Relaxed surfaces of Na4MgWN4 (I222)

Miller indices refer to the conventional cell with roughly a = 5.7 Å, b = 9.6 Å, c = 5.4 Å. A slab's termination, or an adsorbate's site, needn't be the most stable one. Unless it was free, the lattice is the bulk crystal's, which may come from another functional.

A (010) slab (3 Mg, 12 N, 12 Na and 3 W atoms), relaxed in r2SCAN with the first 10 atoms held:
30
Lattice="5.4567 0 0 0 5.6672 0 0 0 27.5581" pbc="T T F"
Na 1.325 2.283 12.233
Na 4.131 3.384 12.233
N 4.263 1.072 12.795
N 1.193 4.595 12.795
W 0 0 13.779
Mg 2.728 0 13.779
N 1.193 1.072 14.763
N 4.263 4.595 14.763
Na 4.131 2.283 15.325
Na 1.325 3.384 15.325
Na 1.429 0.581 7.563
Na 4.028 5.086 7.563
N 3.908 1.715 8
N 1.549 3.952 8
Mg 0 2.834 8.926
W 2.728 2.834 8.955
N 1.519 1.763 9.929
N 3.938 3.904 9.929
Na 4.061 0.564 10.51
Na 1.395 5.103 10.51
Na 1.395 0.564 17.048
Na 4.061 5.103 17.048
N 3.938 1.763 17.63
N 1.519 3.904 17.63
Mg 0 2.834 18.632
W 2.728 2.834 18.604
N 1.549 1.715 19.558
N 3.908 3.952 19.558
Na 4.028 0.581 19.995
Na 1.429 5.086 19.995

A (110) slab (3 Mg, 12 N, 12 Na and 3 W atoms), relaxed in r2SCAN with the first 12 atoms held:
30
Lattice="5.4567 0 0 2.7283 5.5941 0 0 0 28.8631" pbc="T T F"
Na 1.403 0.324 11.68
Na 4.131 2.694 12.296
N 3.922 0.452 13.009
Na 6.782 3.252 13.246
N 4.263 4.35 14.005
W 2.728 0.147 14.432
Mg 5.457 0.147 14.432
N 1.535 1.538 14.858
Na 4.054 2.636 15.617
N 6.65 5.436 15.854
Na 6.86 3.194 16.567
Na 4.131 5.565 17.183
Na 6.444 5.248 7.872
N 1.467 2.994 8.126
Na 1.02 0.321 8.39
N 4.566 1.351 9.301
Mg 3.028 2.797 9.452
W 5.748 2.81 9.552
N 4.589 4.285 9.785
Na 6.756 5.286 10.85
N 1.504 2.643 10.988
N 4.233 3.246 17.875
Na 4.028 0.603 18.013
N 1.861 1.604 19.078
W 3.02 3.079 19.311
Mg 5.756 3.092 19.411
N 7.294 4.537 19.562
Na 3.749 5.567 20.474
N 4.195 2.895 20.737
Na 3.715 0.641 20.991
